Relaxed surfaces of GaSi3Ge4Ti8Pt8 (I-4m2)

Miller indices refer to the conventional cell with roughly a = 8.4 Å, c = 11.8 Å. A slab's termination, or an adsorbate's site, needn't be the most stable one. Unless it was free, the lattice is the bulk crystal's, which may come from another functional.

A (101) slab (2 Ga, 8 Ge, 16 Pt, 6 Si and 16 Ti atoms), relaxed in r2SCAN with the first 24 atoms held:
48
Lattice="8.3711 0 0 -4.1856 7.2555 0 0 0 26.6701" pbc="T T F"
Ti 0 0.006 10.769
Ti 4.186 0.006 10.77
Ti -2.092 3.634 10.769
Ti 2.092 3.634 10.769
Pt 2.051 1.23 11.633
Pt 6.32 1.23 11.633
Pt 0 4.809 11.602
Pt 4.186 4.855 11.58
Si 0 2.431 12.482
Ga 4.186 2.426 12.479
Ge -2.088 6.051 12.482
Ge 2.088 6.051 12.482
Ti 2.092 1.219 14.188
Ti 6.279 1.219 14.188
Ti 0 4.847 14.188
Ti 4.186 4.846 14.188
Pt 0 2.397 15.018
Pt 4.186 2.392 15.068
Pt -2.091 6.091 15.067
Pt 2.091 6.091 15.067
Si 0 0.012 15.898
Si 4.186 0.007 15.894
Ge -2.088 3.642 15.894
Ge 2.088 3.642 15.894
Ti 0 2.433 7.526
Ti 4.186 2.43 7.532
Ti -2.089 6.039 7.478
Ti 2.089 6.039 7.478
Pt -2.091 3.671 8.201
Pt 2.091 3.671 8.201
Pt 0 7.215 8.189
Pt 4.186 7.216 8.185
Ge 2.093 1.214 9.041
Ge 6.278 1.214 9.041
Si 0 4.841 9.046
Si 4.186 4.841 9.037
Ti 0 2.429 17.64
Ti 4.186 2.422 17.643
Ti -2.089 6.063 17.627
Ti 2.089 6.063 17.627
Pt 4.186 0.026 18.383
Pt 4.186 7.234 18.382
Pt 2.141 3.652 18.453
Pt 6.23 3.652 18.453
Si 4.186 4.861 18.971
Ge 2.078 1.226 19.061
Ge 6.293 1.226 19.061
Ga 0 4.84 19.079

A (321) slab (5 Ga, 20 Ge, 40 Pt, 15 Si and 40 Ti atoms), relaxed in r2SCAN with the first 48 atoms held:
120
Lattice="8.3762 0 0 -4.1627 21.7611 0 0 0 25.5288" pbc="T T F"
Ti 2.097 3.626 10.768
Ti 6.285 3.625 10.768
Ti 0.015 14.506 10.768
Ti 4.203 14.506 10.767
Pt 2.076 10.045 11.043
Pt 6.321 10.102 11.06
Pt -0.01 20.955 11.084
Pt 4.241 20.98 11.061
Ge 0.005 5.639 11.343
Ga 4.193 5.64 11.337
Ge -2.081 16.525 11.339
Si 2.116 16.525 11.339
Ti 2.101 7.656 11.907
Ti 6.289 7.655 11.907
Ti 0.02 18.536 11.907
Ti 4.208 18.536 11.907
Pt -0.027 3.195 12.185
Pt 4.223 3.206 12.218
Pt -2.069 14.08 12.154
Pt 2.1 14.143 12.172
Si 0.01 9.67 12.477
Ge 4.198 9.672 12.471
Si -2.076 20.547 12.475
Ge 2.121 20.547 12.475
Ti 0 0.805 13.046
Ti 4.188 0.805 13.046
Ti -2.081 11.685 13.046
Ti 2.107 11.686 13.046
Pt 0.038 7.28 13.34
Pt 2.086 18.105 13.322
Pt -2.045 18.162 13.338
Pt 4.163 7.254 13.362
Ge 2.092 2.824 13.617
Si 6.289 2.824 13.617
Ge 0.015 13.699 13.622
Ga 4.203 13.701 13.616
Ti 0.005 4.835 14.185
Ti 4.193 4.835 14.186
Ti -2.077 15.715 14.185
Ti 2.112 15.716 14.186
Pt 2.103 0.379 14.433
Pt 6.273 0.442 14.45
Pt -0.017 11.256 14.464
Pt 4.234 11.266 14.496
Ge 4.208 17.733 14.749
Si 2.097 6.846 14.754
Ge 6.294 6.846 14.754
Si 0.02 17.731 14.755
Ti -0.005 2.891 7.669
Ti 4.198 2.931 7.74
Ti -2.088 13.786 7.671
Pt -2.098 19.6 7.73
Pt 2.14 19.638 7.732
Pt 0.148 8.74 7.788
Pt 4.06 8.737 7.808
Ti 2.117 13.832 7.755
Ge 2.095 4.52 7.871
Ge 0.008 15.42 7.858
Si 6.288 4.476 7.998
Si 4.214 15.381 8.012
Ti 0.002 6.271 8.448
Ti 4.196 6.259 8.504
Ti -2.062 17.149 8.485
Ti 2.101 17.169 8.48
Pt 2.043 2 8.808
Pt 6.333 2.002 8.803
Pt -0.04 12.887 8.796
Pt 4.255 12.886 8.8
Ge 6.295 8.456 8.934
Ga 0.021 19.318 9.005
Ge 4.209 19.322 9.013
Si 2.098 8.414 9.07
Ti -0.007 10.481 9.601
Ti 4.217 10.478 9.607
Ti -2.066 21.347 9.591
Ti 2.112 21.351 9.598
Pt 2.079 6.091 9.925
Pt 6.308 6.068 9.917
Pt 0.062 16.918 9.971
Pt 4.164 16.937 9.962
Si 0.001 1.577 10.201
Ge 4.189 1.585 10.191
Si -2.079 12.467 10.199
Ge 2.107 12.462 10.189
Ti 0.028 8.902 15.329
Ti -2.092 19.783 15.331
Ti 2.141 19.774 15.348
Ti 4.185 8.887 15.359
Pt 6.269 4.407 15.566
Pt 2.122 4.487 15.591
Pt 4.202 15.341 15.627
Pt 0.021 15.372 15.59
Si 6.301 10.742 15.902
Ge 2.1 10.824 16.023
Ge 0.031 21.631 15.963
Ga 4.21 21.693 16.065
Ti 2.061 1.998 16.381
Ti 6.317 1.991 16.4
Ti 0.007 12.922 16.384
Ti 4.209 12.917 16.387
Pt 2.104 8.305 16.7
Pt 6.301 8.4 16.72
Pt 0.006 19.154 16.697
Pt 4.233 19.176 16.765
Si 4.196 4.035 16.999
Si 2.11 15.145 17.027
Ge -2.071 14.976 17.16
Ge -0.004 4.439 17.257
Ti 2.474 5.911 17.631
Ti 5.914 5.897 17.622
Ga -0.005 7.235 17.646
Pt -2.06 12.413 17.625
Pt 4.174 1.752 17.675
Pt 0.018 1.991 17.71
Pt 2.091 12.85 17.682
Ti -0.062 16.763 17.723
Ti 4.313 16.747 17.77
Ge 2.12 18.321 17.846
Si -2.071 18.474 17.759
Ge 4.214 7.774 17.984

A (112) slab (3 Ga, 12 Ge, 24 Pt, 9 Si and 24 Ti atoms), relaxed in r2SCAN with the first 24 atoms held:
72
Lattice="8.3762 0 0 0 11.8386 0 0 0 25.2312" pbc="T T F"
Pt 4.166 1.481 11.538
Ti 2.102 0 11.566
Ti 6.29 0 11.567
Pt 0.04 1.51 11.557
Si 2.106 2.96 11.571
Ge 6.285 2.96 11.571
Ti 2.101 5.919 11.567
Ti 6.289 5.919 11.566
Pt 0.038 7.4 11.595
Pt 4.163 7.429 11.576
Si 2.097 8.879 11.562
Ge 6.294 8.879 11.562
Pt 2.076 4.438 13.631
Pt 2.114 10.329 13.628
Ga 0.01 0 13.66
Ge 4.198 0.006 13.66
Ti 0.01 2.96 13.66
Ti 4.198 2.96 13.66
Pt 6.321 4.438 13.69
Si 0.01 5.919 13.66
Ge 4.198 5.913 13.66
Ti 0.01 8.878 13.66
Ti 4.198 8.879 13.66
Pt 6.283 10.329 13.693
Ge 2.085 8.883 7.302
Ge 2.113 2.866 7.353
Ti 2.108 5.906 7.422
Ti 6.278 5.941 7.407
Pt 4.213 7.429 7.431
Ti 2.105 11.742 7.406
Ti 6.271 11.737 7.377
Pt 8.356 1.42 7.484
Pt 8.359 7.398 7.504
Si 6.296 8.745 7.51
Pt 4.209 1.364 7.55
Si 6.274 2.685 7.591
Pt 6.298 4.42 9.4
Ti 0.032 2.961 9.451
Ti 4.171 2.99 9.468
Pt 2.092 4.439 9.496
Ge 0.002 5.897 9.492
Ga 4.2 5.918 9.48
Ti 0.024 8.901 9.485
Ti 4.174 8.879 9.463
Pt 2.133 10.374 9.52
Pt 6.252 10.376 9.452
Ge 0.004 11.806 9.501
Si 4.192 11.807 9.503
Ti 2.082 0.039 15.708
Ti 6.317 0.036 15.719
Pt 8.354 1.534 15.747
Ge 2.108 2.929 15.721
Si 6.295 2.93 15.722
Ge 2.107 8.855 15.728
Si 6.29 8.86 15.735
Pt 4.235 1.513 15.757
Ti 2.09 5.931 15.788
Ti 6.308 5.932 15.786
Pt 4.233 7.432 15.816
Pt 8.355 7.418 15.754
Pt 2.095 4.332 17.749
Pt 6.31 4.267 17.698
Ga 4.214 5.645 17.7
Pt 6.277 10.326 17.669
Pt 2.121 10.386 17.704
Si 4.206 11.725 17.696
Ge 8.375 5.704 17.779
Ti 0.007 8.958 17.787
Ti 4.198 8.97 17.798
Ge 0.001 -0.001 17.915
Ti 0.013 2.812 17.872
Ti 4.211 2.833 17.871

A (101) slab (2 Ga, 8 Ge, 16 Pt, 6 Si and 16 Ti atoms), relaxed in r2SCAN with the first 24 atoms held:
48
Lattice="8.3711 0 0 -4.1856 7.2555 0 0 0 26.6663" pbc="T T F"
Ti 2.092 1.219 10.769
Ti 6.279 1.219 10.769
Ti 0 4.847 10.769
Ti 4.186 4.846 10.769
Pt 0 2.397 11.599
Pt 4.186 2.392 11.649
Pt -2.091 6.091 11.648
Pt 2.091 6.091 11.648
Si 0 0.012 12.479
Si 4.186 0.007 12.475
Ge -2.088 3.642 12.475
Ge 2.088 3.642 12.475
Ti 0 2.433 14.188
Ti 4.186 2.432 14.188
Ti -2.093 6.06 14.188
Ti 2.093 6.06 14.188
Pt 4.186 0.026 14.999
Pt 4.186 7.236 15.02
Pt 2.135 3.656 15.052
Pt 6.236 3.656 15.052
Ge 2.088 1.222 15.901
Ge 6.283 1.222 15.901
Ga 0 4.853 15.897
Si 4.186 4.858 15.901
Ti 0 0.015 7.457
Ti 4.186 0.013 7.539
Ti -2.089 3.628 7.489
Ti 2.089 3.628 7.489
Pt 2.047 1.234 8.187
Pt 6.325 1.234 8.187
Pt 0 4.801 8.214
Pt 4.186 4.855 8.174
Si 0 2.42 9.035
Ga 4.186 2.426 9.025
Ge -2.095 6.059 9.039
Ge 2.095 6.059 9.039
Ti 0 0.012 17.647
Ti -2.086 3.658 17.635
Ti 2.086 3.658 17.635
Ti 4.186 0.003 17.652
Pt 2.094 1.267 18.448
Pt 6.277 1.267 18.448
Pt 4.186 4.82 18.383
Pt 0 4.816 18.495
Si 0 2.428 18.963
Si 4.186 2.43 18.951
Ge -2.096 6.076 19.052
Ge 2.096 6.076 19.052

A (321) slab (5 Ga, 20 Ge, 40 Pt, 15 Si and 40 Ti atoms), relaxed in r2SCAN with the first 48 atoms held:
120
Lattice="8.3762 0 0 -4.1627 21.7611 0 0 0 25.523" pbc="T T F"
Ti 2.106 10.075 10.768
Ti 6.295 10.076 10.768
Ti 0.025 20.956 10.768
Ti 4.214 20.956 10.769
Pt 4.166 5.615 11.046
Pt 2.124 16.5 11.015
Pt -2.083 16.563 11.033
Pt 0.04 5.626 11.079
Ge 2.101 1.206 11.336
Si 6.28 1.206 11.336
Ge 0.015 12.092 11.332
Si 4.203 12.091 11.338
Ti 0.005 3.225 11.907
Ti 4.193 3.225 11.907
Ti -2.076 14.106 11.907
Ti 2.112 14.105 11.907
Pt -0.02 9.674 12.223
Pt 4.231 9.7 12.201
Pt -2.097 20.525 12.183
Pt 2.148 20.582 12.199
Si 2.106 5.245 12.478
Ge 6.285 5.245 12.478
Ga 0.02 16.121 12.477
Ge 4.208 16.119 12.483
Ti 0.01 7.255 13.047
Ti 4.198 7.255 13.047
Ti -2.071 18.136 13.047
Ti 2.116 18.135 13.046
Pt 6.297 2.799 13.294
Pt 2.09 2.862 13.312
Pt 4.176 13.676 13.325
Pt 0.05 13.686 13.357
Ge 2.111 9.266 13.615
Si 6.29 9.266 13.615
Ge 0.025 20.153 13.61
Si 4.214 20.151 13.616
Ti 2.097 0.405 14.186
Ti 6.285 0.405 14.186
Ti 0.015 11.285 14.186
Ti 4.203 11.286 14.185
Pt 2.076 6.824 14.461
Pt 6.321 6.882 14.478
Pt -0.01 17.734 14.502
Pt 4.241 17.76 14.479
Ge 0.005 2.418 14.761
Ga 4.193 2.42 14.755
Ge -2.081 13.305 14.757
Si 2.116 13.305 14.757
Ti 0.007 9.366 7.676
Ti 4.206 9.396 7.664
Ti -2.075 20.19 7.651
Ti 2.122 20.241 7.725
Pt 2.242 4.291 7.812
Pt 6.145 4.327 7.815
Pt 0.154 15.149 7.81
Pt 4.064 15.17 7.784
Ga 0.009 0.099 7.868
Ge 4.18 0.087 7.893
Ge 2.102 11.006 7.861
Si -2.075 10.957 7.993
Ti 2.095 1.837 8.5
Ti 6.29 1.858 8.493
Ti 0.011 12.701 8.492
Ti 4.209 12.721 8.476
Pt 6.288 8.488 8.747
Pt 2.112 8.484 8.752
Pt -0.031 19.328 8.828
Pt 4.262 19.337 8.794
Ge 0.006 4.026 8.95
Ge -2.082 14.901 8.944
Si 4.195 3.985 9.093
Si 2.117 14.861 9.081
Ti 2.081 6.072 9.601
Ti 6.314 6.078 9.61
Ti 0.003 16.922 9.62
Ti 4.226 16.929 9.582
Pt -0.039 1.628 9.964
Pt 4.234 1.641 9.972
Pt -2.124 12.503 9.961
Pt 2.154 12.522 9.965
Ga 0.011 8.044 10.191
Ge 4.2 8.034 10.177
Si -2.081 18.915 10.195
Ge 2.124 18.911 10.187
Ti 2.127 4.46 15.32
Ti 6.259 4.453 15.33
Ti 0.038 15.35 15.312
Ti 4.189 15.357 15.328
Pt -2.063 10.859 15.571
Pt 2.09 10.939 15.596
Pt 4.216 21.739 15.558
Pt 0.032 21.755 15.625
Si 0 6.289 15.871
Si -2.081 17.197 15.907
Ge 4.203 6.379 16.014
Ge 2.126 17.295 16.04
Ti 2.123 8.497 16.411
Ti 6.278 8.485 16.427
Ti 0.02 19.35 16.428
Ti 4.222 19.362 16.405
Pt 0.017 3.955 16.709
Pt -2.078 14.845 16.719
Pt 2.109 14.761 16.702
Pt 4.174 3.926 16.792
Si 2.14 21.634 17.024
Ge 0.014 10.427 17.163
Ga 4.211 10.754 17.18
Ge -2.082 21.399 17.152
Pt 0.026 7.898 17.615
Ti -1.706 12.375 17.614
Ti 1.748 12.387 17.623
Pt -2.078 18.839 17.649
Ti 0.161 1.457 17.691
Ti 4.015 1.471 17.693
Pt 4.185 8.293 17.724
Ge 4.221 13.658 17.693
Pt 2.13 19.35 17.706
Ge 6.293 2.951 17.807
Si 2.077 3.214 17.775
Si 0.001 14.227 17.823

A (110) slab (2 Ga, 8 Ge, 16 Pt, 6 Si and 16 Ti atoms), relaxed in r2SCAN with the first 20 atoms held:
48
Lattice="8.3762 0 0 -0.0102 8.3762 0 0 0 26.5672" pbc="T T F"
Ga 0 0 11.788
Ge 4.188 0 11.782
Ti 2.092 2.094 11.788
Ti 6.28 2.094 11.788
Ge -0.005 4.188 11.795
Si 4.183 4.188 11.788
Ti 2.086 6.283 11.788
Ti 6.274 6.282 11.788
Pt 2.103 0.033 13.298
Pt 2.117 4.158 13.269
Pt 6.249 4.218 13.269
Pt 6.263 8.344 13.298
Ti 0 0 14.748
Ti 4.188 0 14.748
Si 2.087 2.099 14.748
Ge 6.284 2.099 14.748
Ti -0.005 4.188 14.748
Ti 4.183 4.188 14.748
Ge 2.082 6.278 14.748
Si 6.279 6.278 14.748
Pt 6.269 4.314 7.642
Pt 6.226 8.256 7.669
Ge 6.273 2.101 8.773
Ti 0.24 4.186 8.809
Ti 3.949 4.183 8.835
Ge 2.097 6.285 8.76
Ti 0.226 0.003 8.864
Ti 3.927 0.004 8.855
Si 2.102 2.091 8.875
Si 6.269 6.277 8.9
Pt 0.011 2.112 10.281
Pt 4.174 2.14 10.331
Pt 4.195 6.236 10.33
Pt 8.349 6.264 10.282
Pt 0.016 2.079 16.198
Pt 4.169 2.091 16.222
Pt 4.247 6.289 16.223
Pt 8.303 6.301 16.199
Ti 6.294 1.733 17.647
Ti 2.096 6.27 17.634
Si 8.291 0.004 17.667
Ti 2.098 2.109 17.657
Ga 4.139 4.19 17.748
Ti 6.288 6.617 17.666
Ge 4.249 0.004 17.847
Ge 7.975 4.18 17.796
Pt 1.844 4.208 18.918
Pt 1.921 8.359 18.928

A (211) slab (3 Ga, 12 Ge, 24 Pt, 9 Si and 24 Ti atoms), relaxed in r2SCAN with the first 28 atoms held:
72
Lattice="8.3762 0 0 -4.1729 13.8888 0 0 0 25.4323" pbc="T T F"
Pt 2.127 4.447 10.943
Pt 6.259 4.393 10.917
Pt -0.017 11.338 10.92
Pt 4.234 11.343 10.954
Ti 2.096 1.894 11.377
Ti 6.284 1.895 11.377
Ti 0.01 8.839 11.377
Ti 4.198 8.839 11.377
Ge 0.005 3.791 12.264
Si 4.193 3.789 12.27
Si -2.077 10.737 12.271
Ge 2.102 10.737 12.272
Pt -0.03 1.26 12.747
Pt 4.221 1.289 12.729
Pt 2.114 8.191 12.675
Pt -2.093 8.25 12.703
Ti 2.102 5.683 13.162
Ti 6.29 5.683 13.162
Ti 0.015 12.627 13.162
Ti 4.203 12.627 13.162
Ge 2.101 0.629 14.053
Si 6.28 0.629 14.053
Ga 0.01 7.577 14.055
Ge 4.198 7.575 14.06
Pt 0.04 5.031 14.524
Pt 4.166 5.026 14.49
Pt -2.107 11.97 14.487
Pt 2.138 12.024 14.512
Pt 4.329 3.694 7.543
Pt -0.134 3.694 7.559
Ti 0.001 1.245 8.005
Ti 4.187 1.252 7.965
Ti 2.097 8.625 8.178
Ti -2.078 8.667 8.279
Ge 2.102 3.178 8.604
Ge 4.193 10.219 8.634
Si 6.28 3.115 8.731
Si 0.023 10.148 8.758
Pt 2.11 0.571 9.119
Pt 6.267 0.59 9.118
Pt 0.063 7.576 9.166
Pt 4.142 7.576 9.167
Ti -2.089 11.889 9.492
Ti 2.117 11.88 9.486
Ti 0.025 5.091 9.611
Ti 4.176 5.095 9.603
Si 2.104 6.934 10.487
Ge 6.291 6.928 10.475
Ge 0.019 13.845 10.48
Ga 4.2 13.853 10.486
Ti -0.007 2.532 14.988
Ti 4.214 2.545 14.963
Ti -2.053 9.494 14.963
Ti 2.084 9.487 14.973
Si 2.11 4.244 15.771
Si 4.202 11.249 15.789
Ge 6.283 4.285 15.917
Ge 0.013 11.425 15.933
Pt 6.282 1.701 16.216
Pt 2.122 1.803 16.261
Pt 4.23 8.818 16.276
Pt -0.014 8.852 16.352
Ti 0.008 6.325 16.699
Ti 4.203 6.298 16.708
Ti -2.522 13.104 16.708
Ti 2.547 13.105 16.724
Ga 4.184 0.436 16.973
Ge 0.019 1.026 17.417
Si -2.095 8.18 17.42
Ge 2.119 8.086 17.499
Pt 2.107 5.536 17.752
Pt 6.295 5.885 17.934

A (103) slab (3 Ga, 12 Ge, 24 Pt, 9 Si and 24 Ti atoms), relaxed in r2SCAN with the first 28 atoms held:
72
Lattice="8.3711 0 0 -4.1856 13.885 0 0 0 25.349" pbc="T T F"
Pt 0 1.25 10.849
Pt 4.186 1.3 10.853
Pt -2.091 8.229 10.923
Pt 2.091 8.229 10.923
Ti 0 3.795 11.333
Ti 4.186 3.794 11.332
Ti -2.093 10.737 11.333
Ti 2.093 10.737 11.333
Ge 2.088 1.898 12.228
Ge 6.283 1.898 12.228
Si 0 8.842 12.22
Si 4.186 8.844 12.226
Pt 4.186 11.353 12.634
Pt 2.135 4.434 12.687
Pt 6.236 4.434 12.687
Pt 0 11.324 12.675
Ti 0 0.009 13.119
Ti 4.186 0.009 13.118
Ti -2.093 6.952 13.119
Ti 2.093 6.952 13.119
Ga 0 5.059 14.012
Si 4.186 5.062 14.018
Ge -2.097 12.006 14.01
Ge 2.097 12.006 14.01
Pt 0 7.615 14.426
Pt 4.186 7.565 14.422
Pt 2.091 0.659 14.496
Pt 6.28 0.659 14.496
Pt 2.09 2.031 7.539
Pt 6.281 2.031 7.539
Ti 2.093 4.449 7.947
Ti 6.278 4.449 7.947
Ti 4.186 10.955 8.121
Ti 0 10.952 8.215
Si 0 2.543 8.644
Si 4.186 2.541 8.639
Ge -2.097 9.352 8.6
Ge 2.097 9.352 8.6
Pt 0 5.097 9.091
Pt 4.186 5.1 9.082
Pt -2.149 11.995 9.113
Pt 2.149 11.995 9.113
Ti 0 7.698 9.46
Ti 4.186 7.698 9.455
Ti 2.096 0.577 9.566
Ti 6.276 0.577 9.566
Ge 2.095 5.73 10.445
Ge 6.276 5.73 10.445
Ga 0 12.641 10.438
Si 4.186 12.639 10.429
Ti 2.094 3.159 14.905
Ti 6.277 3.159 14.905
Ti 0 10.079 14.93
Ti 4.186 10.081 14.943
Si 0 1.426 15.695
Si 4.186 1.428 15.75
Ge -2.097 8.252 15.906
Ge 2.097 8.252 15.906
Pt 4.186 3.907 16.136
Pt 0 3.803 16.238
Pt -2.05 10.837 16.26
Pt 2.05 10.837 16.26
Ti 0 6.536 16.717
Ti 4.186 6.53 16.732
Ti -2.1 13.317 16.72
Ti 2.1 13.317 16.72
Ge 2.082 4.886 17.147
Ge 6.289 4.886 17.147
Si 0 11.582 17.363
Ga 4.186 11.587 17.394
Pt 4.186 0.113 17.765
Pt 0 0.296 17.768

A (105) slab (5 Ga, 20 Ge, 40 Pt, 15 Si and 40 Ti atoms), relaxed in r2SCAN with the first 48 atoms held:
120
Lattice="8.3711 0 0 -4.1856 21.7508 0 0 0 25.5409" pbc="T T F"
Ti 0 10.477 10.773
Ti 4.186 10.477 10.772
Ti -2.093 21.352 10.772
Ti 2.093 21.352 10.772
Pt 0 4.022 11.017
Pt 4.186 3.987 11.053
Pt -2.091 14.919 11.097
Pt 2.091 14.919 11.097
Ge 2.088 8.459 11.343
Ge 6.283 8.459 11.343
Ga 0 19.338 11.342
Si 4.186 19.34 11.348
Ti 0 6.449 11.912
Ti 4.186 6.449 11.912
Ti -2.093 17.324 11.912
Ti 2.093 17.324 11.912
Pt 4.186 0.041 12.17
Pt 2.135 10.885 12.213
Pt 6.236 10.885 12.213
Pt 4.186 21.743 12.158
Ge 2.088 4.44 12.481
Ge 6.283 4.44 12.481
Si 0 15.309 12.477
Si 4.186 15.311 12.483
Ti 0 2.422 13.053
Ti 4.186 2.422 13.053
Ti -2.093 13.298 13.053
Ti 2.093 13.298 13.053
Pt 0 17.683 13.334
Pt 4.186 17.719 13.298
Pt 2.091 6.864 13.378
Pt 6.28 6.864 13.378
Ge 2.088 0.404 13.624
Ge 6.283 0.404 13.624
Ga 0 11.284 13.623
Si 4.186 11.286 13.629
Ti 2.093 9.27 14.193
Ti 6.278 9.27 14.193
Ti 0 20.146 14.193
Ti 4.186 20.146 14.193
Pt 4.186 13.689 14.439
Pt 2.135 2.83 14.494
Pt 6.236 2.83 14.494
Pt 0 13.737 14.451
Si 0 7.255 14.757
Si 4.186 7.257 14.764
Ge -2.097 18.136 14.762
Ge 2.097 18.136 14.762
Ti 0 0.342 7.747
Ti 4.186 0.348 7.74
Ti -2.091 11.143 7.668
Ti 2.091 11.143 7.668
Pt 1.914 5.378 7.767
Pt 6.457 5.378 7.767
Pt 0 16.242 7.782
Pt 4.186 16.203 7.766
Ge -2.087 20.462 7.889
Ge 2.087 20.462 7.889
Si 0 9.595 8.004
Si 4.186 9.599 7.972
Ti 2.108 7.841 8.464
Ti 6.264 7.841 8.464
Ti 0 18.712 8.528
Ti 4.186 18.68 8.468
Pt 2.095 1.252 8.845
Pt 6.277 1.252 8.845
Pt 0 12.063 8.762
Pt 4.186 12.059 8.755
Ga 4.186 5.65 8.936
Ge -2.098 16.538 9.006
Ge 2.098 16.538 9.006
Si 0 5.69 9.095
Ti 2.114 3.643 9.595
Ti 6.257 3.643 9.595
Ti 0 14.495 9.608
Ti 4.186 14.486 9.611
Pt 0 8.015 9.927
Pt 4.186 8.055 9.927
Pt -2.155 18.922 9.969
Pt 2.155 18.922 9.969
Si 4.186 1.642 10.211
Si 0 1.653 10.209
Ge -2.093 12.514 10.188
Ge 2.093 12.514 10.188
Ti 2.065 5.213 15.345
Ti 6.306 5.213 15.345
Ti 0 16.093 15.359
Ti 4.186 16.085 15.354
Pt 4.186 9.643 15.547
Pt 0 9.591 15.605
Pt -2.082 20.55 15.633
Pt 2.082 20.55 15.633
Si 4.186 3.364 15.904
Ge -2.102 14.223 15.998
Ge 2.102 14.223 15.998
Ga 0 3.274 16.065
Ti 2.057 1.246 16.424
Ti 6.314 1.246 16.424
Ti 0 12.048 16.362
Ti 4.186 12.054 16.381
Pt 4.186 5.744 16.66
Pt 0 5.82 16.701
Pt -2.071 16.677 16.778
Pt 2.071 16.677 16.778
Si 0 21.03 17.017
Ge 2.104 9.884 17.148
Ge 6.267 9.884 17.148
Si 4.186 20.605 17.122
Pt 4.186 1.652 17.639
Ga 4.186 17.831 17.64
Pt 0 1.142 17.74
Ti 4.186 8.196 17.707
Pt -2.094 12.346 17.676
Pt 2.094 12.346 17.676
Ti -1.676 19.106 17.66
Ti 1.676 19.106 17.66
Ti 0 8.208 17.757
Ge 2.106 6.559 17.861
Ge 6.265 6.559 17.861
Si 0 17.217 17.91

A (211) slab (3 Ga, 12 Ge, 24 Pt, 9 Si and 24 Ti atoms), relaxed in r2SCAN with the first 32 atoms held:
72
Lattice="8.3762 0 0 -4.1729 13.8888 0 0 0 24.9828" pbc="T T F"
Ge 2.101 0.629 10.485
Si 6.28 0.629 10.485
Ga 0.01 7.577 10.487
Ge 4.198 7.575 10.493
Pt 4.166 5.026 10.923
Pt -2.107 11.97 10.92
Pt 2.138 12.024 10.945
Pt 0.04 5.031 10.956
Ti 0.005 2.527 11.38
Ti 4.193 2.528 11.379
Ti -2.082 9.472 11.38
Ti 2.106 9.471 11.38
Si 2.106 4.426 12.274
Ge 6.285 4.426 12.274
Ge 0.015 11.369 12.267
Si 4.203 11.366 12.272
Pt 2.09 1.939 12.706
Pt 6.297 1.88 12.678
Pt -0.02 8.837 12.749
Pt 4.231 8.866 12.732
Ti 0.01 6.316 13.165
Ti 4.198 6.316 13.165
Ti -2.076 13.261 13.165
Ti 2.112 13.26 13.165
Ge 0.005 1.263 14.063
Ga 4.193 1.266 14.057
Si -2.086 8.206 14.055
Ge 2.111 8.206 14.055
Pt 2.076 5.659 14.49
Pt 6.321 5.713 14.515
Pt 0.05 12.609 14.526
Pt 4.176 12.604 14.492
Pt 2.232 4.33 7.541
Pt -0.121 11.311 7.543
Pt 4.336 11.314 7.522
Pt 6.152 4.36 7.552
Ti 4.201 8.878 7.927
Ti 2.101 1.916 7.99
Ti 6.282 1.923 7.96
Ti 0.008 8.868 7.968
Ge 0.004 3.846 8.597
Ge 2.113 10.792 8.577
Si 4.193 3.783 8.727
Si -2.088 10.727 8.707
Pt -0.037 1.244 9.148
Pt -2.1 8.228 9.118
Pt 2.12 8.216 9.116
Pt 4.231 1.256 9.154
Ti 2.085 5.719 9.621
Ti 6.309 5.718 9.637
Ti 0.029 12.641 9.628
Ti 4.191 12.649 9.617
Ti 2.119 3.19 14.954
Ti 6.253 3.205 14.971
Ti -0.017 10.097 14.997
Ti 4.234 10.119 14.982
Si 2.118 11.838 15.681
Si 0.004 4.92 15.824
Ge -2.086 11.882 15.95
Ge 4.198 5.116 15.966
Pt -0.014 2.46 16.246
Pt -2.094 9.282 16.22
Pt 2.131 9.445 16.242
Pt 4.184 2.5 16.318
Ti -1.618 6.822 16.714
Ti 1.624 6.872 16.661
Ti -3.768 13.817 16.702
Ti -0.392 13.86 16.687
Ga 4.18 8 16.995
Ge 6.264 1.233 17.085
Si 2.071 1.736 17.262
Ge 0.02 8.656 17.439

A (001) slab (2 Ga, 8 Ge, 16 Pt, 6 Si and 16 Ti atoms), relaxed in r2SCAN with the first 20 atoms held:
48
Lattice="8.3711 0 0 0 8.3711 0 0 0 26.5529" pbc="T T F"
Ti 0 0 11.778
Ti 4.186 0 11.778
Ge 2.088 2.097 11.778
Ge 6.283 2.097 11.778
Ti 0 4.186 11.778
Ti 4.186 4.186 11.779
Ge 2.088 6.274 11.778
Ge 6.283 6.274 11.778
Pt 0 2.094 13.301
Pt 4.186 2.051 13.276
Pt 0 6.277 13.301
Pt 4.186 6.32 13.276
Si 0 0 14.742
Si 4.186 0 14.748
Ti 2.092 2.092 14.742
Ti 6.279 2.092 14.742
Si 0 4.186 14.735
Ga 4.186 4.186 14.742
Ti 2.092 6.279 14.742
Ti 6.279 6.279 14.742
Pt 4.186 2.115 7.622
Pt 0 6.049 7.551
Pt 4.186 6.286 7.61
Ga 0 0.037 8.677
Si 4.186 0.035 8.803
Ti 1.895 2.074 8.806
Ti 6.476 2.074 8.806
Si 4.186 4.174 8.821
Si 0 4.045 8.86
Ti 2.057 6.295 8.872
Ti 6.314 6.295 8.872
Pt 2.116 0.015 10.274
Pt 6.255 0.015 10.274
Pt 2.101 4.17 10.271
Pt 6.27 4.17 10.271
Pt 2.104 8.37 16.149
Pt 6.267 8.37 16.149
Pt 2.045 4.185 16.201
Pt 6.326 4.185 16.201
Ti 4.186 4.374 17.638
Ti 0 8.158 17.64
Ti 0 4.346 17.671
Ti 4.186 8.242 17.665
Ge 2.261 2.081 17.775
Ge 6.11 2.081 17.775
Ge 2.103 6.295 17.768
Ge 6.268 6.295 17.768
Pt 0 2.047 18.819
